Relaxed structures: P-4m2 Ga2AsP(001) [zincblende (100)] on I41/a SrWO4(001)

2 cells of Ga2AsP(001) on 1 of SrWO4(001), with [110] along [100]; the film is strained by −2.3% and −2.3% in the plane and +2.2% along its normal. The learned potential PET-MAD placed the film on the substrate, for up to three pairs of terminations. DFT then relaxed up to 6 Å on each side of the interface, with the rest of the substrate held and the rest of the film rigid, and the same atoms of each slab alone.

The strained slab of P-4m2 Ga2AsP(001) [zincblende (100)] alone (8 As, 16 Ga and 8 P atoms), relaxed in r2SCAN+rVV10:
32
Lattice="5.4062 0 0 0 5.4062 0 0 0 33.6" pbc="T T F"
Ga 0.002 2.697 6.571
P 3.871 1.16 6.762
P 1.539 4.234 6.762
Ga 2.705 2.697 8.217
Ga 0.002 5.4 8.217
As 1.353 1.346 9.699
As 4.058 4.047 9.699
Ga 0.002 2.696 11.163
Ga 2.705 5.399 11.161
P 4.057 1.344 12.528
P 1.354 4.047 12.528
Ga 2.706 2.695 13.899
Ga 0.003 5.398 13.899
As 1.354 1.344 15.37
As 4.057 4.047 15.37
Ga 0.003 2.695 16.84
Ga 2.706 5.398 16.84
P 4.057 1.344 18.211
P 1.354 4.047 18.211
Ga 2.706 2.695 19.582
Ga 0.003 5.398 19.582
As 1.354 1.344 21.052
As 4.057 4.047 21.052
Ga 0.003 2.695 22.523
Ga 2.706 5.398 22.523
P 4.051 1.336 23.884
P 1.364 4.051 23.883
Ga 2.707 2.693 25.283
Ga 0.006 5.398 25.283
As 1.109 1.591 26.836
As 4.313 3.794 26.837
Ga 2.713 5.397 26.971

The interface (8 As, 16 Ga, 28 O, 8 P, 7 Sr and 7 W atoms), relaxed in r2SCAN+rVV10:
74
Lattice="5.4062 0 0 0 5.4062 0 0 0 56" pbc="T T F"
O 4.549 1.18 7.094
O 0.85 4.234 7.093
Sr 2.697 2.704 8.045
W 5.401 0.002 8.093
O 1.288 0.875 9.012
O 4.111 4.533 9.011
O 4.134 1.89 9.999
O 1.267 3.517 10
Sr 2.701 0 10.973
W 5.404 2.703 10.962
O 0.777 1.449 11.96
O 4.627 3.958 11.961
O 3.48 1.431 12.96
O 1.926 3.975 12.96
Sr 0 0 13.949
W 2.703 2.703 13.949
O 1.431 1.926 14.937
O 3.975 3.48 14.937
O 3.975 0.777 15.921
O 1.431 4.629 15.921
W 2.703 0 16.91
Sr 0 2.703 16.91
O 1.926 1.272 17.898
O 3.48 4.134 17.898
O 4.629 1.272 18.882
O 0.777 4.134 18.882
W 0 0 19.87
Sr 2.703 2.703 19.87
O 1.272 0.777 20.859
O 4.134 4.629 20.859
O 4.115 1.933 21.846
O 1.292 3.474 21.846
W 0 2.704 22.814
Sr 2.704 0.001 22.85
O 0.741 1.421 23.804
O 4.667 3.987 23.804
O 3.426 1.421 24.885
O 1.983 3.988 24.886
Sr 0.001 0.001 25.834
W 2.705 2.704 25.883
O 1.291 1.934 26.707
O 4.12 3.473 26.707
Ga 0.002 2.704 28.165
As 3.859 1.059 28.735
As 1.552 4.349 28.735
Ga 2.706 2.704 30.191
Ga 0.003 0.001 30.301
P 1.351 1.389 31.62
P 4.061 4.018 31.62
Ga 2.706 0.001 32.967
Ga 0.003 2.704 33.002
As 4.057 1.352 34.447
As 1.354 4.055 34.447
Ga 0.003 0.001 35.917
Ga 2.706 2.704 35.917
P 1.354 1.352 37.288
P 4.057 4.055 37.288
Ga 2.706 0.001 38.659
Ga 0.003 2.704 38.659
As 4.057 1.352 40.129
As 1.354 4.055 40.129
Ga 0.003 0.001 41.6
Ga 2.706 2.704 41.6
P 1.354 1.352 42.971
P 4.057 4.055 42.971
Ga 2.706 0.001 44.342
Ga 0.003 2.704 44.342
As 4.059 1.347 45.798
As 1.36 4.055 45.798
Ga 2.708 2.7 47.289
Ga 0.007 5.403 47.291
P 1.173 1.533 48.743
P 4.247 3.863 48.742
Ga 2.711 5.402 48.87

The strained slab of P-4m2 Ga2AsP(001) [zincblende (100)] alone (8 As, 16 Ga and 8 P atoms), relaxed in r2SCAN+rVV10:
32
Lattice="5.4062 0 0 0 5.4062 0 0 0 33.6" pbc="T T F"
Ga 0.001 2.706 6.595
As 3.807 1.106 6.774
As 1.602 4.307 6.774
Ga 0.001 0.002 8.336
Ga 2.704 2.705 8.336
P 1.346 1.36 9.719
P 4.064 4.048 9.719
Ga 2.705 0.001 11.076
Ga 0.002 2.704 11.089
As 4.057 1.352 12.545
As 1.354 4.055 12.545
Ga 0.002 0 14.015
Ga 2.705 2.703 14.015
P 1.354 1.352 15.386
P 4.057 4.055 15.386
Ga 2.705 0 16.757
Ga 0.002 2.703 16.757
As 4.057 1.352 18.227
As 1.354 4.055 18.227
Ga 0.002 0 19.698
Ga 2.705 2.703 19.698
P 1.354 1.352 21.069
P 4.057 4.055 21.069
Ga 2.705 0 22.44
Ga 0.002 2.703 22.44
As 4.059 1.346 23.896
As 1.36 4.054 23.896
Ga 2.708 2.699 25.387
Ga 0.006 5.402 25.389
P 1.172 1.533 26.842
P 4.247 3.863 26.84
Ga 2.711 5.401 26.968
